Relaxed surfaces of PCuN2 (I-42d)

Miller indices refer to the conventional cell with roughly a = 4.5 Å, c = 7.6 Å. A slab's termination, or an adsorbate's site, needn't be the most stable one. Unless it was free, the lattice is the bulk crystal's, which may come from another functional.

A (112) slab (10 Cu, 20 N and 10 P atoms), relaxed in r2SCAN+rVV10 with the first 8 atoms held:
40
Lattice="4.9652 0 0 0 6.2898 0 0 0 24.6846" pbc="T T F"
N 3.376 1.833 11.937
N 0.894 6.029 11.937
N 0.564 3.406 12.341
N 3.046 4.457 12.341
Cu 3.955 0 12.747
Cu 1.472 1.572 12.747
P 3.955 3.145 12.747
P 1.472 4.717 12.747
N 2.487 1.85 7.069
N 0.005 6.012 7.069
Cu 3.098 0.063 7.227
Cu 0.615 1.51 7.227
N 4.697 3.333 7.5
N 2.215 4.529 7.5
P 3.069 3.14 7.816
P 0.587 4.722 7.816
N 2.947 2.924 9.523
N 0.465 4.938 9.523
N 2.588 0.259 9.938
N 0.105 1.313 9.938
Cu 1.029 3.118 10.23
Cu 3.511 4.744 10.23
P 1.015 0.004 10.291
P 3.497 1.568 10.291
N 3.862 2.899 14.383
N 1.38 4.964 14.383
N 3.54 0.263 14.744
N 1.058 1.31 14.744
P 4.451 1.58 15.189
Cu 1.933 3.16 15.244
Cu 4.415 4.702 15.244
P 1.968 6.282 15.189
N 4.362 1.797 16.816
N 1.88 6.065 16.816
N 1.528 3.404 17.212
N 4.011 4.458 17.212
Cu 2.375 1.65 17.376
Cu 4.857 6.212 17.376
P 4.904 3.108 17.824
P 2.422 4.755 17.824

A (102) slab (16 Cu, 32 N and 16 P atoms), relaxed in r2SCAN+rVV10:
64
Lattice="4.4475 0 0 0 11.7547 0 0 0 24.7983" pbc="T T F"
Cu 1.34 1.773 6.849
N 1.055 3.57 6.801
P 2.364 7.705 7.145
N 1.514 6.251 7.201
N 0.81 0.122 7.31
Cu 2.164 10.582 7.531
P 1.722 4.731 7.595
N 1.209 8.831 7.584
Cu 4.138 2.855 8.127
Cu 0.049 5.911 8.577
N 3.407 7.629 8.574
P 0.086 0.021 8.726
N 2.954 4.47 8.722
P 0.084 8.822 8.743
N 3.748 10.29 8.773
N 3.423 1.215 9.016
N 1.165 0.08 10.035
P 2.301 1.272 10.202
N 1.563 2.731 10.232
P 2.285 4.185 10.228
Cu 2.293 7.164 10.193
N 0.829 8.625 10.231
Cu 2.301 10.126 10.238
N 1.182 5.398 10.455
N 3.421 4.259 11.415
N 3.049 1.047 11.681
Cu 0.088 2.508 11.653
P 0.079 5.453 11.67
N 3.772 6.921 11.661
P 0.072 8.395 11.664
Cu 0.08 11.339 11.672
N 3.405 9.584 11.914
N 1.181 8.45 12.885
P 2.303 0.827 13.128
Cu 2.312 3.772 13.145
N 0.825 5.233 13.118
Cu 2.304 6.696 13.126
P 2.296 9.64 13.134
N 1.548 11.113 13.137
N 1.197 2.02 13.383
N 3.405 0.882 14.344
P 0.061 2.094 14.57
N 3.786 3.549 14.566
P 0.077 5.008 14.596
Cu 0.077 7.908 14.56
N 3.053 9.409 14.567
Cu 0.069 10.871 14.606
N 3.389 6.2 14.763
N 1.199 5.064 15.782
N 1.524 7.744 16.025
N 0.73 1.81 16.076
P 2.31 6.259 16.072
P 2.308 9.212 16.055
Cu 2.272 0.368 16.222
N 1.183 10.405 16.225
Cu 1.915 3.424 16.671
P 3.945 1.548 17.204
N 3.433 9.204 17.215
Cu 4.388 7.453 17.267
N 3.034 6.157 17.488
N 3.738 0.029 17.597
P 0.141 10.33 17.653
Cu 3.564 4.507 17.95
N 3.278 2.71 17.997

A (213) slab (14 Cu, 28 N and 14 P atoms), relaxed in r2SCAN+rVV10 with the first 20 atoms held:
56
Lattice="4.9652 0 0 1.9919 9.7435 0 0 0 25.0729" pbc="T T F"
P 2.973 2.437 10.541
P 5.456 3.96 10.933
N 2.395 7.46 11
Cu 2.973 5.483 11.326
Cu 5.456 7.005 11.719
N 4.547 8.882 11.783
N 0.073 0.156 12.046
N 2.886 1.779 12.048
P 2.973 8.528 12.112
P 3.464 0.307 12.504
N 5.368 3.807 12.571
Cu 0.981 1.83 12.897
Cu 3.464 3.352 13.29
N 2.556 5.229 13.354
N 5.038 6.247 13.617
N 2.886 7.87 13.619
P 5.947 4.875 13.683
N 3.376 0.154 14.142
P 3.464 6.397 14.075
Cu 5.947 7.92 14.468
N 1.733 0.394 7.194
N 2.121 3.02 7.235
N 4.227 1.497 7.364
Cu 5.339 3.517 7.512
P 2.635 1.625 7.77
P 0.313 0.42 7.859
N 4.282 4.987 7.876
Cu 2.385 4.701 7.958
N 1.553 6.362 8.639
P 4.899 6.02 8.923
N 4.04 7.417 8.927
N 6.799 8.993 8.859
P 2.486 7.512 9.322
N 2.482 1.336 9.452
Cu 4.895 9.075 9.668
Cu 0.533 0.957 10.098
N 4.552 2.775 10.255
N 2.061 3.795 10.504
N 4.876 5.447 10.529
N 0.572 1.604 14.873
Cu 3.414 9.453 14.89
P 3.966 1.239 15.245
N 3.063 2.625 15.178
N 0.92 4.244 15.206
P 1.484 2.762 15.743
N 3.366 6.214 15.713
Cu 3.962 4.278 15.942
Cu 1.401 5.908 16.258
N 5.512 7.659 16.457
N 3.031 8.72 16.739
N 3.808 0.572 16.761
P 3.92 7.252 16.986
N 1.46 2.659 17.33
Cu 1.868 0.694 17.353
P 6.395 8.804 17.4
Cu 4.726 2.018 17.694

A (101) slab (6 Cu, 12 N and 6 P atoms), relaxed in r2SCAN+rVV10 with the first 8 atoms held:
24
Lattice="4.4475 0 0 -2.2238 4.4394 0 0 0 24.8877" pbc="T T F"
N 1.112 3.415 10.919
P 2.224 2.212 11.081
N 1.48 0.823 11.563
P 0 3.874 12.044
N -1.112 2.671 12.206
Cu 0 1.098 13.006
N 0.743 4.149 13.487
Cu 2.224 2.76 13.968
N 3.3 1.199 7.098
P 4.374 0.033 7.284
N 1.455 3.066 7.78
P 2.225 1.68 8.161
N 1.093 0.473 8.438
Cu -0.024 3.346 9.122
N 2.973 1.927 9.655
Cu 0.017 0.6 10.155
N 1.09 1.207 14.723
P 2.203 0.01 14.925
N -0.767 3.07 15.438
N 3.361 0.452 16.038
P 0.049 1.696 15.975
Cu 2.094 3.257 16.774
N 0.696 1.968 17.401
Cu 2.171 0.857 17.54
